Relaxed point defects in InAlTe2 (I4/mcm)

Each is one defect in a periodic cell, named by the atoms that it adds and removes. Nearby atoms may have rearranged, and its site needn't be the most stable one. Unless it was free, the lattice is the bulk crystal's, which may come from another functional.

One Al vacancy (Al11In12Te24), relaxed in r2SCAN+rVV10:
47
Lattice="4.2473 4.2473 10.0762 0 0 20.1525 8.4946 -8.4946 0" pbc="T T T"
In 8.432 -8.402 0.629
In 4.34 -4.321 0.634
In 8.583 -8.329 3.61
In 4.415 -4.157 3.615
Te 2.851 -1.399 3.757
Al 8.553 -4.191 5.286
Al 4.246 -0.005 5.516
In 4.24 -4.202 6.568
In 0.055 -0.022 6.563
Te 7.095 -5.645 6.994
Te 5.651 -1.453 7.207
Te 2.797 1.392 7.213
Al 8.459 -4.284 8.823
Al 4.171 -0.087 8.926
Te 9.836 -5.781 10.533
Te 6.969 -2.905 10.537
Te 2.724 -1.562 10.51
Te 5.596 1.343 10.625
Al 8.373 -4.375 12.233
Al 4.11 -0.153 12.233
Te 9.834 -2.913 13.88
Te 5.577 -1.587 13.905
Te 2.665 1.317 13.896
Te 6.97 -5.776 13.967
Al 4.169 -0.083 15.535
Al 8.418 -4.325 15.613
Te 5.651 1.404 17.15
Te 9.887 -5.687 17.325
Te 7.054 -2.852 17.32
Te 2.799 -1.45 17.364
In 8.501 -8.445 17.833
In 4.301 -4.238 17.837
Al 4.277 0.035 18.955
Al 8.445 -4.289 19.113
In 12.396 -4.001 19.56
In 8.7 -0.285 19.576
Te 5.765 -1.373 20.618
Te 2.874 1.524 20.62
Te 7.007 -5.737 20.703
Te 9.908 -2.805 20.679
Al 4.328 0.083 22.289
Te 7.138 -2.685 23.85
Te 10.06 -5.61 23.855
Te 5.719 1.47 24.05
In 8.295 -0.205 24.984
In 4.049 4.045 24.981
Te 9.906 -2.838 27.339

Si in place of one Al atom (Al11In12SiTe24, charge -1), relaxed in r2SCAN+rVV10:
48
Lattice="4.2473 4.2473 10.0762 -4.2473 -4.2473 10.0762 8.4946 -8.4946 0" pbc="T T T"
In 4.211 -4.227 0.893
In 0.025 -0.038 0.975
Te 5.673 -7.068 3.606
Te 2.826 -1.427 3.598
In 4.227 -4.261 4.273
In -0.014 -0.035 4.31
Al 4.252 -8.496 5.287
Al 8.501 -4.252 5.338
Al -0.004 -4.242 5.286
Al 4.249 0.003 5.274
Te 5.703 -1.42 6.943
Te 2.791 1.428 6.941
Te 5.696 -9.921 6.971
Te 2.802 -7.075 6.967
Te 7.07 -5.686 6.992
Te 1.42 -2.81 6.963
In 4.236 -4.235 7.615
In 0.01 -0.01 7.704
Al 4.248 -8.5 8.608
Al 0.002 -4.245 8.644
Al 4.245 0.003 8.613
Al 8.5 -4.25 8.666
Te 1.444 -5.669 10.322
Te 9.949 -5.673 10.333
Te -1.444 -2.822 10.324
Te 7.052 -2.826 10.334
Te 2.829 -1.427 10.306
Te 5.662 1.43 10.308
Te 2.871 -9.879 10.395
Te 5.625 -7.124 10.398
In 4.231 -4.212 10.994
In 0.041 -0.022 11.028
Si 4.25 -8.502 12.027
Al 8.5 -4.251 12
Al 0.003 -4.246 11.992
Al 4.245 0.001 11.998
Te 5.651 -9.888 13.641
Te 2.855 -7.115 13.641
Te 7.079 -5.68 13.683
Te 1.422 -2.814 13.673
Te 5.687 -1.413 13.686
Te 2.798 1.42 13.684
In 4.263 -4.215 14.341
In 0.025 0.012 14.423
Te 2.824 -1.433 17.041
Te 5.684 -7.064 17.066
In 4.242 -4.239 17.731
In 0.018 -0.017 17.771

Si in place of one Al atom (Al11In12SiTe24, charge +1), relaxed in HSE06:
48
Lattice="4.2473 4.2473 10.0762 -4.2473 -4.2473 10.0762 8.4946 -8.4946 0" pbc="T T T"
In 4.206 -4.255 1.63
In 0.017 -0.072 1.738
Te 2.876 -1.49 3.349
Te 5.636 -7.006 3.36
In -0.026 -0.026 5.004
In 4.214 -4.31 5.088
Al 8.496 -4.25 5.104
Te 5.728 -9.896 6.72
Te 2.767 -7.096 6.716
Te 7.11 -5.747 6.749
Te 1.384 -2.766 6.714
Te 5.735 -1.417 6.697
Te 2.762 1.413 6.694
In 4.199 -4.18 8.346
Al 4.247 -8.495 8.378
Al -0.001 -4.251 8.399
Al 8.494 -4.25 8.417
Al 4.248 -0.001 8.368
In 0.048 -0.038 8.453
Te 1.482 -5.656 10.071
Te 9.981 -5.652 10.089
Te -1.481 -2.841 10.07
Te 7.013 -2.842 10.087
Te 2.864 -1.478 10.058
Te 5.632 1.477 10.058
Te 2.923 -9.937 10.168
Te 5.58 -7.06 10.166
Al 0.003 -4.245 11.746
In 0.063 0.037 11.714
Al 4.25 -0.001 11.746
Si 4.25 -8.494 11.765
In 4.235 -4.168 11.807
Al 8.497 -4.245 11.764
Te 5.671 -9.846 13.379
Te 2.83 -7.144 13.382
Te 7.11 -5.735 13.434
Te 1.379 -2.758 13.427
Te 5.725 -1.408 13.429
Te 2.778 1.406 13.431
Al 0.004 -4.248 15.102
In 4.279 -4.226 15.071
Al 8.497 -4.248 15.105
Al 4.249 -0.006 15.113
In 8.534 -8.435 15.168
Te 5.633 -7.001 16.827
Te 2.863 -1.489 16.791
In 0.043 -0.077 18.424
In 4.188 -4.222 18.522

Si in place of one Al atom (Al11In12SiTe24, atomic moments summing to 0.4 μB), relaxed in HSE06:
48
Lattice="4.2473 4.2473 10.0762 -4.2473 -4.2473 10.0762 8.4946 -8.4946 0" pbc="T T T"
In 4.208 -4.232 1.15
In 0.022 -0.055 1.206
Te 5.654 -7.044 3.531
Te 2.843 -1.462 3.518
In -0.024 -0.042 4.505
In 4.203 -4.289 4.586
Al 4.251 -8.498 5.205
Al 0 -4.245 5.206
Al 4.244 -0.005 5.189
Al 8.483 -4.245 5.262
Te 5.71 -9.909 6.893
Te 2.797 -7.08 6.893
Te 7.079 -5.704 6.918
Te 1.407 -2.794 6.885
Te 5.714 -1.414 6.866
Te 2.783 1.417 6.862
In 4.245 -4.212 7.878
In 0.022 -0.015 7.93
Al 4.256 -8.493 8.536
Al 4.251 0.006 8.533
Al 0.005 -4.25 8.565
Al 8.499 -4.248 8.582
Te 1.462 -5.664 10.244
Te -1.455 -2.837 10.245
Te 2.851 -1.442 10.228
Te 5.654 1.453 10.226
Te 2.898 -9.895 10.326
Te 5.608 -7.101 10.338
Te 9.957 -5.662 10.256
Te 7.041 -2.833 10.257
In 0.055 -0.023 11.226
In 4.231 -4.193 11.269
Si 4.243 -8.494 11.944
Al 0 -4.256 11.913
Al 8.498 -4.25 11.927
Al 4.253 0.007 11.913
Te 5.642 -9.862 13.559
Te 2.833 -7.13 13.554
Te 7.092 -5.699 13.608
Te 1.401 -2.798 13.595
Te 5.704 -1.408 13.605
Te 2.793 1.412 13.604
In 4.259 -4.213 14.561
In 0.025 0.026 14.633
Te 5.657 -7.039 16.984
Te 2.847 -1.454 16.961
In 0.026 -0.029 17.935
In 4.244 -4.233 18

Si in place of one Al atom (Al11In12SiTe24, charge -1), relaxed in HSE06:
48
Lattice="4.2473 4.2473 10.0762 -4.2473 -4.2473 10.0762 8.4946 -8.4946 0" pbc="T T T"
In 4.208 -4.23 0.952
In 0.017 -0.04 1.022
Te 5.662 -7.075 3.593
Te 2.833 -1.42 3.582
In 4.223 -4.26 4.33
In -0.018 -0.038 4.366
Al 4.25 -8.5 5.275
Al 8.503 -4.252 5.315
Al -0.004 -4.245 5.27
Al 4.247 0.004 5.259
Te 1.411 -2.813 6.944
Te 5.7 -1.413 6.927
Te 2.793 1.421 6.929
Te 5.695 -9.914 6.957
Te 2.809 -7.083 6.956
Te 7.079 -5.684 6.965
In 4.238 -4.233 7.67
In 0.008 -0.01 7.756
Al 4.25 -8.498 8.599
Al 8.499 -4.25 8.642
Al -0.002 -4.247 8.625
Al 4.247 0.003 8.594
Te 1.441 -5.66 10.302
Te 9.944 -5.664 10.314
Te -1.445 -2.832 10.3
Te 7.055 -2.839 10.313
Te 2.839 -1.423 10.287
Te 5.651 1.43 10.291
Te 2.891 -9.867 10.4
Te 5.615 -7.132 10.396
In 4.234 -4.21 11.042
In 0.043 -0.019 11.083
Si 4.254 -8.499 12.019
Al 8.499 -4.251 11.985
Al -0.002 -4.245 11.972
Al 4.245 0.001 11.979
Te 5.651 -9.874 13.615
Te 2.862 -7.124 13.617
Te 7.089 -5.679 13.667
Te 1.411 -2.817 13.656
Te 5.69 -1.404 13.668
Te 2.799 1.41 13.666
In 4.267 -4.212 14.39
In 0.027 0.014 14.469
Te 5.679 -7.069 17.044
Te 2.829 -1.429 17.022
In 4.243 -4.24 17.778
In 0.015 -0.017 17.808

Mg in place of one Al atom (Al11In12MgTe24, charge -1), loosely relaxed in r2SCAN+rVV10:
48
Lattice="4.2473 4.2473 10.0762 -4.2473 -4.2473 10.0762 8.4946 -8.4946 0" pbc="T T T"
In 4.312 -4.214 2.169
In 8.529 -8.458 2.332
Te 5.634 -7.024 3.159
Te 2.862 -1.488 3.184
In -0.001 -0.024 5.562
In 4.26 -4.204 5.676
Te 5.727 -9.931 6.514
Te 2.769 -7.092 6.518
Te 7.112 -5.717 6.485
Te 1.379 -2.773 6.529
Te 5.721 -1.41 6.557
Te 2.777 1.389 6.557
Al 4.25 -8.513 8.211
Al 8.498 -4.253 8.184
Al -0.007 -4.248 8.212
Al 4.245 -0.013 8.257
In 4.29 -4.307 8.858
In 8.454 -8.463 9.052
Te 2.825 -10.053 9.781
Te 5.683 -6.957 9.775
Te 1.475 -5.656 9.878
Te 9.971 -5.671 9.87
Te -1.489 -2.847 9.886
Te 7.026 -2.848 9.872
Te 2.866 -1.507 9.918
Te 5.629 1.477 9.914
Mg 4.245 -8.498 11.571
Al -0.003 -4.254 11.575
Al 8.499 -4.26 11.556
Al 4.253 -0.017 11.588
In -0.04 -0.068 12.258
In 4.226 -4.321 12.396
Te 7.124 -5.736 13.238
Te 2.759 1.391 13.244
Te 5.784 -9.985 13.318
Te 2.709 -7.024 13.317
Te 1.384 -2.781 13.261
Te 5.737 -1.419 13.254
Al 4.252 -8.509 14.857
Al 8.501 -4.254 14.934
Al 4.244 -0.015 14.922
Al 0.001 -4.261 14.953
In 4.252 -4.254 15.621
In -0.008 -0.072 15.766
Te 5.627 -7.032 16.558
Te 2.861 -1.49 16.61
In 8.442 -8.432 18.941
In 4.265 -4.296 19.128

Mg in place of one Al atom (Al11In12MgTe24, charge +1), relaxed in r2SCAN+rVV10:
48
Lattice="4.2473 4.2473 10.0762 -4.2473 -4.2473 10.0762 8.4946 -8.4946 0" pbc="T T T"
In 8.499 -8.452 1.479
In 4.341 -4.204 2.934
Te 5.65 -7.023 3.599
Te 2.869 -1.495 3.611
In 0.056 0.046 4.743
Al 4.249 -8.465 5.318
Al 8.492 -4.295 5.252
Al 0.03 -4.23 5.325
Al 4.265 -0.061 5.347
In 4.283 -4.271 6.001
Te 7.024 -5.703 6.932
Te 5.719 -9.882 7
Te 2.803 -6.995 6.984
Te 1.504 -2.806 6.991
Te 5.688 -1.525 7.039
Te 2.8 1.352 7.037
In 8.472 -8.5 8.136
Al 4.262 -8.422 8.679
Al 8.409 -4.277 8.658
Al 0.099 -4.244 8.684
Al 4.227 -0.092 8.717
In 8.544 -0.077 10.048
Te 2.834 -9.986 10.222
Te 5.668 -6.819 10.227
Te 9.942 -5.662 10.322
Te -1.418 -2.847 10.343
Te 1.546 -5.666 10.385
Te 6.968 -2.851 10.373
Te 2.89 -1.63 10.398
Te 5.625 1.404 10.365
In 4.268 -4.341 11.273
In 8.455 -8.471 11.416
Mg 4.309 -8.47 12.01
Al 8.494 -4.269 12.023
Al 0.03 -4.242 12.043
Al 4.237 -0.06 12.054
Te 7.115 -5.728 13.748
Te 5.751 -1.45 13.735
Te 2.768 1.381 13.723
Te 5.819 -9.981 13.791
Te 2.743 -7.003 13.782
Te 1.409 -2.795 13.776
In 4.253 -4.249 14.191
In -0.032 -0.088 14.997
Te 5.585 -7.063 17.058
In 4.233 -4.251 17.135
Te 2.894 -1.45 17.108
In 8.443 -8.416 18.177

One interstitial H atom (Al12HIn12Te24, charge +1), loosely relaxed in r2SCAN+rVV10:
49
Lattice="4.2473 4.2473 10.0762 -4.2473 -4.2473 10.0762 8.4946 -8.4946 0" pbc="T T T"
In 4.279 -4.263 0.837
In 0.03 -0.007 2.834
Te 5.663 -7.048 3.263
Te 2.893 -1.467 3.264
In 4.285 -4.253 4.382
In 0.034 -0.012 5.937
Te 2.815 -7.106 6.608
Te 7.146 -5.744 6.625
Te 1.412 -2.772 6.632
Te 5.743 -1.413 6.606
Te 5.763 -9.938 6.655
Te 2.795 1.424 6.663
In 4.28 -4.254 7.588
Al 4.289 -8.475 8.304
Al 8.547 -4.289 8.314
Al 0.003 -4.228 8.313
Al 4.27 -0.043 8.308
In 0.035 -0.01 9.316
Te 2.901 -9.964 9.978
Te 5.659 -7.013 9.998
Te 10.002 -5.692 10.013
Te 1.502 -5.647 9.969
Te 7.044 -2.878 9.97
Te -1.445 -2.822 10.016
Te 2.902 -1.503 10.002
Te 5.661 1.445 9.978
In 4.269 -4.272 11.122
Al 4.311 -8.53 11.674
Al 8.496 -4.265 11.676
Al 0.059 -4.25 11.675
Al 4.258 0.008 11.678
In 0.041 -0.008 12.522
Te 2.823 -7.113 13.348
Te 5.78 -9.942 13.354
Te 7.138 -5.757 13.368
Te 1.422 -2.762 13.37
Te 5.744 -1.405 13.354
Te 2.791 1.427 13.353
In 4.285 -4.251 14.317
Al 4.297 -8.516 15.021
Al 8.545 -4.3 15.027
Al 0.011 -4.215 15.028
Al 4.266 -0.004 15.027
H 0.035 -0.011 15.114
Te 5.695 -7.065 16.717
Te 2.865 -1.458 16.715
In 0.028 -0.009 16.941
In 4.277 -4.262 17.736
In 0.032 -0.011 19.904

One interstitial H atom (Al12HIn12Te24, charge -1), relaxed in r2SCAN+rVV10:
49
Lattice="4.2473 4.2473 10.0762 -4.2473 -4.2473 10.0762 8.4946 -8.4946 0" pbc="T T T"
In 4.256 -4.283 2.177
Te 5.675 -7.083 3.002
Te 2.844 -1.478 2.999
In 0.012 -0.032 3.164
In 4.258 -4.282 5.548
Te 5.679 -9.966 6.345
Te 2.829 1.397 6.345
Te 2.813 -7.1 6.358
Te 7.073 -5.673 6.357
Te 1.442 -2.892 6.351
Te 5.701 -1.46 6.359
In 0.004 -0.037 6.351
Al 4.261 -8.536 8.026
Al 0.002 -4.306 8.034
Al 8.518 -4.259 8.035
Al 4.257 -0.021 8.029
In 4.253 -4.28 8.882
In 0.014 -0.027 9.568
Te 2.826 -9.949 9.705
Te 5.653 -7.08 9.711
Te 1.451 -5.698 9.717
Te 9.965 -5.684 9.705
Te -1.444 -2.873 9.697
Te 7.065 -2.866 9.715
Te 2.857 -1.476 9.712
Te 5.683 1.398 9.706
Al 4.238 -8.515 11.397
Al -0.003 -4.274 11.389
Al 8.519 -4.284 11.391
Al 4.275 -0.041 11.395
In 4.258 -4.281 12.28
In 0.014 -0.032 12.77
Te 5.699 -9.945 13.054
Te 2.808 -7.105 13.081
Te 7.073 -5.688 13.072
Te 1.444 -2.875 13.071
Te 5.704 -1.455 13.077
Te 2.82 1.385 13.056
Al 4.272 -8.525 14.746
Al 4.242 -0.04 14.744
Al 0.016 -4.295 14.758
Al 8.499 -4.268 14.759
In 4.257 -4.279 15.622
In 0.005 -0.042 16.029
Te 5.699 -7.091 16.422
Te 2.817 -1.475 16.423
H 0.007 -0.034 18.088
In 4.252 -4.278 19.009
In 0.01 -0.021 20.114

One interstitial H atom (Al12HIn12Te24, atomic moments summing to 0.5 μB), loosely relaxed in r2SCAN+rVV10:
49
Lattice="4.2473 4.2473 10.0762 -4.2473 -4.2473 10.0762 8.4946 -8.4946 0" pbc="T T T"
H 8.462 -8.484 1.373
In 4.214 -4.244 2.124
Te 5.647 -7.055 3.075
Te 2.783 -1.426 3.074
In 8.462 -8.482 3.292
In 4.212 -4.236 5.516
Te 5.669 -9.921 6.422
In 8.465 -8.488 6.358
Te 2.756 -7.077 6.416
Te 7.045 -5.665 6.408
Te 1.386 -2.81 6.417
Te 5.669 -1.404 6.419
Te 2.761 1.442 6.423
Al 4.207 -8.498 8.102
Al -0.039 -4.239 8.108
Al 8.467 -4.239 8.104
Al 4.218 0.016 8.106
In 4.217 -4.236 8.802
In 8.459 -8.49 9.469
Te 2.789 -9.932 9.785
Te 5.613 -7.037 9.781
Te 9.93 -5.673 9.762
Te 1.415 -5.647 9.784
Te -1.495 -2.81 9.771
Te 7.019 -2.828 9.789
Te 2.813 -1.442 9.784
Te 5.64 1.449 9.787
Al 4.204 -8.494 11.458
Al 8.491 -4.253 11.455
Al -0.052 -4.23 11.459
Al 4.224 0.016 11.464
In 4.215 -4.242 12.235
In 8.465 -8.484 12.642
Te 5.661 -9.924 13.13
Te 2.767 -7.068 13.138
Te 7.048 -5.665 13.133
Te 1.388 -2.813 13.139
Te 5.66 -1.41 13.143
Te 2.771 1.45 13.135
Al 4.232 -8.48 14.812
Al -0.037 -4.24 14.829
Al 8.467 -4.241 14.829
Al 4.196 0.005 14.819
In 4.211 -4.24 15.525
In 8.461 -8.488 15.944
Te 5.62 -7.03 16.501
Te 2.805 -1.447 16.505
In 4.215 -4.24 18.953
In 8.462 -8.489 19.269

Br in place of one Te atom (Al12BrIn12Te23, charge +1), loosely relaxed in r2SCAN+rVV10:
48
Lattice="4.2473 4.2473 10.0762 -4.2473 -4.2473 10.0762 8.4946 -8.4946 0" pbc="T T T"
In 4.219 -4.222 1.619
In 0.062 -0.074 1.751
Te 5.627 -6.993 3.369
Te 2.877 -1.503 3.353
In 8.487 -8.375 4.958
Al 8.49 -4.261 5.038
In 4.311 -4.315 5.064
Te 5.748 -9.892 6.723
Te 2.781 -7.088 6.731
Te 7.112 -5.744 6.74
Te 1.381 -2.758 6.72
Te 5.735 -1.409 6.712
Te 2.768 1.427 6.702
Al 4.143 -8.626 8.344
In 4.153 -4.05 8.303
Al 0.002 -4.262 8.395
Al 8.5 -4.233 8.392
In 0.138 -0.014 8.426
Al 4.265 0.031 8.374
Te 2.821 -10.071 10.068
Br 5.38 -7.278 10.069
Te 1.512 -5.656 10.067
Te 9.998 -5.638 10.069
Te -1.476 -2.839 10.067
Te 7.012 -2.829 10.068
Te 2.859 -1.45 10.069
Te 5.642 1.508 10.066
Al 0.004 -4.26 11.74
Al 8.502 -4.23 11.746
Al 4.144 -8.626 11.792
In 0.138 0.006 11.755
Al 4.267 0.033 11.762
In 4.163 -4.048 11.872
Te 5.751 -9.892 13.411
Te 2.782 -7.086 13.403
Te 7.112 -5.745 13.394
Te 1.381 -2.757 13.415
Te 5.737 -1.407 13.423
Te 2.77 1.43 13.435
In 4.301 -4.315 15.109
Al 8.49 -4.261 15.096
Al 0.001 -4.249 15.099
Al 4.248 -0.003 15.113
In 8.481 -8.382 15.228
Te 5.623 -6.993 16.768
Te 2.875 -1.503 16.781
In 0.06 -0.075 18.436
In 4.214 -4.221 18.549

Br in place of one Te atom (Al12BrIn12Te23, charge -1), relaxed in r2SCAN+rVV10:
48
Lattice="4.2473 4.2473 10.0762 -4.2473 -4.2473 10.0762 8.4946 -8.4946 0" pbc="T T T"
In 4.225 -4.202 1.783
In 0.02 -0.046 1.763
Te 5.681 -7.018 3.381
Te 2.857 -1.428 3.375
Al 4.257 -8.487 5.029
Al 0.03 -4.21 5.039
In 8.521 -8.436 5.13
In 4.304 -4.199 5.24
Te 5.722 -9.907 6.726
Te 1.442 -2.773 6.743
Te 5.735 -1.387 6.713
Te 2.811 1.458 6.714
Te 2.83 -7.054 6.751
Te 7.094 -5.676 6.763
Al 4.143 -8.63 8.337
Al 0.002 -4.233 8.405
Al 8.532 -4.202 8.406
In 0.103 -0.002 8.428
Al 4.275 0.03 8.383
In 4.228 -4.171 8.481
Te 2.782 -10.003 10.076
Br 5.433 -7.326 10.076
Te 1.451 -5.667 10.076
Te 9.995 -5.63 10.076
Te -1.459 -2.813 10.075
Te 7.088 -2.764 10.075
Te 2.853 -1.429 10.075
Te 5.682 1.474 10.075
Al 0.002 -4.232 11.746
In 4.229 -4.171 11.677
Al 8.532 -4.201 11.746
In 0.103 -0.002 11.724
Al 4.142 -8.63 11.814
Al 4.275 0.029 11.767
Te 5.722 -9.907 13.425
Te 2.829 -7.055 13.401
Te 7.094 -5.676 13.389
Te 1.442 -2.773 13.409
Te 5.735 -1.387 13.44
Te 2.811 1.457 13.436
In 4.304 -4.199 14.916
In 8.52 -8.436 15.023
Al 4.257 -8.488 15.123
Al 0.03 -4.211 15.113
Te 5.681 -7.018 16.771
Te 2.856 -1.427 16.776
In 4.225 -4.201 18.372
In 0.02 -0.046 18.391

Be in place of one Al atom (Al11BeIn12Te24, charge -1), relaxed in r2SCAN+rVV10:
48
Lattice="4.2473 4.2473 10.0762 -4.2473 -4.2473 10.0762 8.4946 -8.4946 0" pbc="T T T"
In 4.39 -4.25 1.631
In 8.475 -8.335 1.727
Te 5.618 -7.01 3.374
Te 2.879 -1.5 3.361
In 0.059 0.004 4.944
Al 4.25 -8.495 5.069
In 4.291 -4.161 5.097
Te 7.134 -5.744 6.7
Te 1.381 -2.755 6.716
Te 5.739 -1.409 6.707
Te 2.758 1.407 6.705
Te 5.728 -9.897 6.752
Te 2.768 -7.097 6.753
In 4.317 -4.367 8.362
Al 0 -4.248 8.387
Al 8.495 -4.25 8.391
Al 4.247 -0.001 8.398
Al 4.248 -8.497 8.465
In 8.455 -8.471 8.471
Te 1.477 -5.653 10.075
Te 9.98 -5.652 10.074
Te -1.475 -2.841 10.075
Te 7.011 -2.843 10.071
Te 2.879 -1.493 10.07
Te 5.621 1.49 10.069
Te 2.913 -9.933 10.192
Te 5.583 -7.058 10.191
In 8.37 -8.474 11.708
Be 4.251 -8.496 11.76
In 4.27 -4.401 11.802
Al 0.002 -4.245 11.763
Al 8.496 -4.246 11.755
Al 4.249 0 11.757
Te 5.692 -9.853 13.337
Te 2.808 -7.139 13.337
Te 1.374 -2.746 13.438
Te 5.737 -1.408 13.441
Te 2.761 1.408 13.443
Te 7.128 -5.732 13.451
In 4.197 -4.253 15.02
Al 4.249 -8.497 15.053
Al 0.003 -4.248 15.11
Al 4.249 -0.002 15.109
In -0.041 -0.091 15.172
Te 5.609 -7.001 16.778
Te 2.873 -1.497 16.793
In 8.429 -8.389 18.438
In 4.278 -4.285 18.549

Be in place of one Al atom (Al11BeIn12Te24, charge +1), relaxed in r2SCAN+rVV10:
48
Lattice="4.2473 4.2473 10.0762 -4.2473 -4.2473 10.0762 8.4946 -8.4946 0" pbc="T T T"
In 4.303 -4.231 2.74
Te 5.74 -7.125 2.944
Te 2.742 -1.391 2.92
In 8.567 -8.382 3.874
In 4.238 -4.231 5.72
Te 5.681 -9.935 6.334
Te 2.815 -7.08 6.34
Te 7.064 -5.687 6.278
Te 1.432 -2.82 6.284
Te 5.686 -1.452 6.289
Te 2.811 1.428 6.29
In 8.467 -8.505 6.871
Al 0.003 -4.26 7.976
Al 8.493 -4.257 7.971
Al 4.248 -0.012 7.996
Al 4.25 -8.51 8.069
In 4.315 -4.396 8.722
Te 1.487 -5.656 9.646
Te -1.482 -2.866 9.648
Te 9.987 -5.642 9.652
Te 6.998 -2.873 9.651
Te 2.872 -1.523 9.673
Te 5.627 1.505 9.672
Te 2.912 -9.955 9.811
In 8.45 -8.476 9.839
Te 5.582 -7.06 9.809
Al 0.004 -4.261 11.316
Al 8.493 -4.256 11.329
Al 4.246 -0.009 11.342
Be 4.25 -8.506 11.351
Te 5.601 -9.93 12.892
In 8.448 -8.526 12.872
Te 2.898 -7.082 12.89
Te 7 -5.641 13.023
Te 1.511 -2.877 12.991
Te 5.65 -1.503 13.005
Te 2.847 1.49 13.006
In 4.181 -4.371 13.917
Al 4.246 -8.508 14.623
Al 0.005 -4.258 14.68
Al 8.494 -4.257 14.719
Al 4.247 -0.007 14.658
In 0.006 -0.036 15.843
Te 5.677 -7.079 16.35
Te 2.814 -1.444 16.359
In 4.274 -4.259 16.9
In 8.426 -8.377 18.83
In 4.291 -4.295 19.861

One Te vacancy (Al12In12Te23), relaxed in r2SCAN+rVV10:
47
Lattice="4.2473 4.2473 10.0762 0 0 20.1525 8.4946 -8.4946 0" pbc="T T T"
In 8.591 -8.282 1.683
In 4.459 -4.151 1.683
Te 2.777 -1.47 3.326
Al 4.189 -0.059 5.02
Te 7.06 -5.682 6.722
Te 5.664 -1.466 6.701
Te 2.782 1.417 6.701
Al 8.513 -4.229 8.381
In 4.369 -4.076 8.379
In 0.171 0.122 8.379
Al 4.321 0.073 8.391
Te 9.98 -5.624 10.076
Te 7.118 -2.762 10.076
Te 2.863 -1.384 10.076
Te 5.737 1.489 10.076
Al 8.513 -4.229 11.772
In 4.369 -4.076 11.773
In 0.171 0.122 11.773
Al 4.321 0.073 11.762
Te 7.06 -5.682 13.43
Te 9.904 -2.838 13.528
Te 5.664 -1.466 13.452
Te 2.782 1.417 13.452
In 12.546 -4.424 15.05
In 8.318 -0.195 15.05
Al 4.189 -0.059 15.132
Al 8.456 -4.286 15.218
Te 2.777 -1.47 16.827
Te 5.663 1.415 16.769
Te 9.944 -5.597 16.969
Te 7.145 -2.798 16.969
In 8.591 -8.282 18.469
In 4.459 -4.151 18.469
Al 4.234 -0.014 18.462
Al 8.627 -4.114 18.82
Te 6.948 -5.794 20.152
Te 5.711 -1.396 20.152
Te 2.851 1.463 20.152
Al 8.627 -4.114 21.485
Al 4.234 -0.014 21.843
Te 9.944 -5.597 23.336
Te 7.145 -2.798 23.336
Te 5.663 1.415 23.536
Al 8.456 -4.286 25.087
In 12.546 -4.424 25.255
In 8.318 -0.195 25.255
Te 9.904 -2.838 26.777
